Relaxed surfaces of La3RuN5 (I4/mcm)

Miller indices refer to the conventional cell with roughly a = 6.9 Å, c = 11.4 Å. A slab's termination, or an adsorbate's site, needn't be the most stable one. Unless it was free, the lattice is the bulk crystal's, which may come from another functional.

A (101) slab (24 La, 40 N and 8 Ru atoms), relaxed in r2SCAN+rVV10 with the first 30 atoms held:
72
Lattice="7.5605 0 0 -1.2913 12.2593 0 0 0 27.4727" pbc="T T F"
La 4.885 0.002 11.824
La 0.46 6.131 11.824
N 5.578 6.018 11.971
N 1.152 12.148 11.971
La 2.213 2.735 12.257
Ru 3.78 5.799 12.257
La 5.348 8.864 12.257
Ru -0.646 11.929 12.257
N 7.331 1.256 12.543
N 2.905 7.385 12.543
La 5.993 3.301 12.691
La 1.567 9.431 12.691
N 4.426 1.603 13.736
N 3.733 4.686 13.713
N 0 7.733 13.736
N -0.693 10.815 13.713
N 0.693 4.65 13.76
N 3.828 10.78 13.76
La 5.993 6.034 14.782
La 1.567 12.164 14.782
N 1.521 1.95 14.93
N 4.655 8.08 14.93
La 6.639 0.471 15.215
Ru 0.646 3.536 15.215
La 2.213 6.601 15.215
Ru 3.78 9.666 15.215
N 6.408 3.317 15.501
N 1.982 9.447 15.501
La 3.966 3.204 15.649
La -0.46 9.334 15.649
N 4.091 3.527 8.249
N 0.009 9.393 8.249
N -1.04 12.19 8.424
La 4.975 10.659 8.685
La 1.63 4.43 8.895
N 0.222 6.456 9.039
N 4.581 0.414 9.067
Ru 3.837 2.109 9.311
Ru -0.555 8.105 9.288
La 0.938 11.463 9.345
N 5.161 7.937 9.445
La 5.446 5.124 9.596
La 7.084 1.601 9.745
N 2.047 2.037 9.773
La 2.721 7.933 9.756
N -0.148 3.938 10.404
N 2.994 9.923 10.608
N 2.839 5.319 10.663
N 4.635 2.587 10.91
N 0.108 8.513 10.96
N 5.81 11.127 10.989
N 4.317 0.823 16.512
N 4.885 10.467 16.484
N -0.209 6.749 16.563
N 1.587 4.017 16.809
N 0.141 11.672 16.864
N 4.574 5.397 17.069
La 1.705 1.403 17.716
N 2.379 7.298 17.699
La 4.902 7.735 17.728
La 6.54 4.211 17.877
N 6.825 1.399 18.027
La 2.197 10.132 18.128
Ru 4.981 1.23 18.184
Ru 0.589 7.227 18.161
N 4.204 2.88 18.434
N -0.155 8.922 18.406
La 2.796 4.906 18.577
La 5.72 10.936 18.787
N 4.174 9.405 19.049
N 0.335 5.808 19.224
N 3.126 12.202 19.223

A (101) slab (12 La, 20 N and 4 Ru atoms, net moment 0.2 μB), relaxed in r2SCAN+rVV10 with the first 13 atoms held:
36
Lattice="6.8846 0 0 -3.4423 6.7314 0 0 0 27.3249" pbc="T T F"
La 2.226 2.072 11.498
N 0 1.45 12.543
N -1.013 6.161 12.52
N 4.456 3.471 12.566
La 4.659 0.828 13.589
N 2.429 5.437 13.736
La 0 3.936 14.022
Ru 3.442 3.936 14.022
N 2.429 2.435 14.308
La 1.216 0.312 14.456
N 5.871 1.711 15.525
N 4.456 4.401 15.478
N 0 6.421 15.501
N 1.289 1.556 7.054
N 2.236 6.263 8.012
Ru 0.066 0.793 8.055
La 3.309 0.604 8.362
La 1.655 3.78 8.4
N 3.367 2.743 9.252
N -1.065 5.28 9.679
N 0.711 1.264 9.76
La -1.248 2.643 10.5
N 4.471 0.462 10.871
Ru 0.02 5.646 11.064
La 3.468 5.977 11.146
N 1.174 4.233 11.183
N 0.882 3.716 16.415
La 2.071 5.883 16.728
La 3.473 2.281 16.837
Ru -0.001 2.272 16.943
N 1.188 0.928 17.243
La -1.334 5.333 17.55
N 3.155 4.174 18.245
N -1.039 2.71 18.284
N 0.67 5.798 18.628
La 1.455 4.036 19.546

A (110) slab (18 La, 30 N and 6 Ru atoms, net moment 1 μB), relaxed in r2SCAN+rVV10 with the first 21 atoms held:
54
Lattice="7.5605 0 0 -1.2913 7.4494 0 0 0 29.9573" pbc="T T F"
N 2.905 0.737 12.401
N 0.23 2.988 12.401
La 4.702 5.587 12.688
N 0 0 13.402
La 5.348 1.862 13.402
N 3.135 3.725 13.402
La 0.922 5.587 13.402
La 1.567 1.862 14.116
N 6.04 4.461 14.403
N 3.364 6.713 14.403
Ru 3.78 0 15.836
N 3.828 1.833 15.836
N 6.867 1.892 15.836
Ru -0.646 3.725 15.836
N 1.152 4.085 15.836
La 3.594 4.271 15.836
La 5.81 6.903 15.836
N 0.691 7.089 15.836
N 6.04 4.461 17.269
N 3.364 6.713 17.269
La 1.567 1.862 17.556
La 1.593 1.84 7.895
N 3.481 3.498 8.395
N -1.009 7.147 8.395
La 5.246 2.024 8.982
La 0.745 5.66 8.982
La 4.698 5.591 9.234
N 3.052 0.613 9.322
N 0.171 3.038 9.307
N 5.622 0.236 10.904
N 5.052 3.527 10.932
N -0.769 5.594 10.932
N 2.571 5.594 10.904
Ru 3.728 0.044 10.958
La 0.392 0.511 11.047
La 2.698 3.252 11.047
Ru -0.592 3.679 10.963
La 5.375 1.839 18.28
La 0.949 5.564 18.28
N 0.019 0.115 18.378
N 3.024 3.686 18.378
La 4.701 5.588 19.086
N 2.884 0.754 19.275
N 0.254 2.968 19.284
N 5.539 0.38 20.417
N 5.149 3.348 20.389
N -0.576 5.529 20.389
N 2.415 5.652 20.417
Ru 6.895 3.741 20.65
La 0.434 0.518 20.696
La 2.699 3.208 20.696
Ru 2.501 7.439 20.659
N 2.963 0.688 22.006
N 0.143 3.061 22.013

A (100) slab (18 La, 30 N and 6 Ru atoms), relaxed in r2SCAN+rVV10 with the first 18 atoms held:
54
Lattice="6.8846 0 0 0 11.5693 0 0 0 26.9763" pbc="T T F"
La 5.668 0 12.272
La 1.216 5.785 12.272
N 1.013 1.748 12.475
N 5.871 4.036 12.475
N 5.871 7.533 12.475
N 1.013 9.821 12.475
N 3.442 0 13.488
Ru 0 2.892 13.488
La 3.442 2.892 13.488
N 3.442 5.785 13.488
Ru 0 8.677 13.488
La 3.442 8.677 13.488
N 5.871 1.748 14.502
N 1.013 4.036 14.502
N 1.013 7.533 14.502
N 5.871 9.821 14.502
La 1.216 0 14.705
La 5.668 5.785 14.705
La 1.058 0 8.181
La 5.826 5.785 8.181
N 2.109 1.903 9.17
N 4.775 3.882 9.17
N 4.775 7.687 9.169
N 2.109 9.667 9.169
N 0.013 0 9.981
Ru 3.442 2.892 10.001
N 6.872 5.785 9.981
Ru 3.442 8.677 10.001
La 0 2.892 10.326
La 0 8.677 10.326
N 4.339 1.77 11.15
N 2.546 4.014 11.15
N 2.546 7.555 11.149
N 4.339 9.799 11.149
La 2.397 0 11.247
La 4.487 5.785 11.247
La 4.487 0 15.729
La 2.397 5.785 15.729
N 2.546 1.77 15.827
N 4.339 4.014 15.827
N 4.339 7.555 15.827
N 2.546 9.799 15.827
La 0 2.892 16.65
La 0 8.677 16.65
N 6.872 0 16.996
Ru 3.442 2.892 16.975
N 0.013 5.785 16.996
Ru 3.442 8.677 16.975
N 4.775 1.903 17.807
N 2.109 3.882 17.807
N 2.109 7.687 17.807
N 4.775 9.667 17.807
La 5.826 0 18.795
La 1.058 5.785 18.795

A (111) slab (30 La, 50 N and 10 Ru atoms), relaxed in r2SCAN+rVV10 with the first 32 atoms held:
90
Lattice="9.7364 0 0 -4.8682 12.5518 0 0 0 26.8578" pbc="T T F"
N 2.434 8.664 11.43
N 7.302 2.22 11.828
La -2.434 10.387 11.843
N 1.001 5.999 11.863
N 3.867 5.999 11.863
La 0 0.778 12.307
La 4.868 0.778 12.307
Ru -2.434 7.054 12.307
Ru 2.434 7.054 12.307
La 2.434 3.721 12.771
N -1.001 8.108 12.751
N 5.869 8.108 12.751
N 2.434 11.887 12.786
N 7.302 5.443 13.184
N 0 3.444 13.429
N 4.868 3.444 13.429
La 0.714 9.72 13.429
La 4.154 9.72 13.429
N 2.434 1.444 13.673
La 7.302 3.167 14.087
N 2.434 7.552 14.072
N -3.867 11.331 14.107
N -1.001 11.331 14.107
La 0 6.11 14.551
La 4.868 6.11 14.551
Ru -2.434 12.386 14.551
Ru 2.434 12.386 14.551
N 5.869 0.888 14.994
N 8.735 0.888 14.994
N 2.434 4.667 15.03
La -2.434 9.052 15.015
N 2.434 10.775 15.428
Ru 2.374 8.919 8.059
N 2.101 1.339 8.348
La -0.071 2.629 8.29
N 0.867 9.778 8.285
La 7.192 5.55 8.366
N 3.919 9.696 8.426
N 0.194 4.788 8.733
N 2.289 7.356 8.863
La -0.735 11.454 9.016
N 5.096 5.788 9.094
La -4.17 11.404 9.054
N 7.36 3.335 9.233
La 2.491 5.101 9.37
N -2.434 9.906 9.474
N 8.69 0.667 9.711
N 5.798 0.532 9.977
Ru 2.463 1.701 10.061
Ru 7.192 1.656 10.067
La 4.813 7.879 10.117
La 0.01 8.131 10.237
N -2.137 6.576 10.525
La 2.46 10.991 10.465
N 3.761 2.864 10.582
N 0.993 2.655 10.667
N 2.64 0.134 10.969
N 0.048 10.51 11.112
La 5.558 4.325 11.184
La -0.681 4.365 11.246
N 4.901 10.861 11.221
La 0.681 2.523 15.612
N -0.034 8.577 15.635
La 4.178 2.562 15.674
N 4.819 8.929 15.747
N 7.096 6.753 15.889
N -0.994 4.232 16.19
N 2.136 0.313 16.332
N 5.975 4.024 16.275
La 2.407 8.448 16.393
La 4.857 11.309 16.621
La 0.056 11.559 16.742
Ru 2.544 5.232 16.79
Ru 7.273 5.186 16.796
N 3.938 6.356 16.881
N 1.046 6.219 17.146
N -2.433 9.533 17.384
La 7.246 1.787 17.488
N 2.377 3.553 17.625
N 4.639 1.099 17.764
La -0.697 8.036 17.804
La 5.604 7.986 17.842
N 2.576 12.085 17.994
N -0.193 2.1 18.123
N 0.951 9.742 18.429
La 2.544 1.338 18.492
N -2.102 5.545 18.51
La 0.071 4.259 18.568
N 4.004 9.665 18.574
Ru 2.495 10.522 18.799
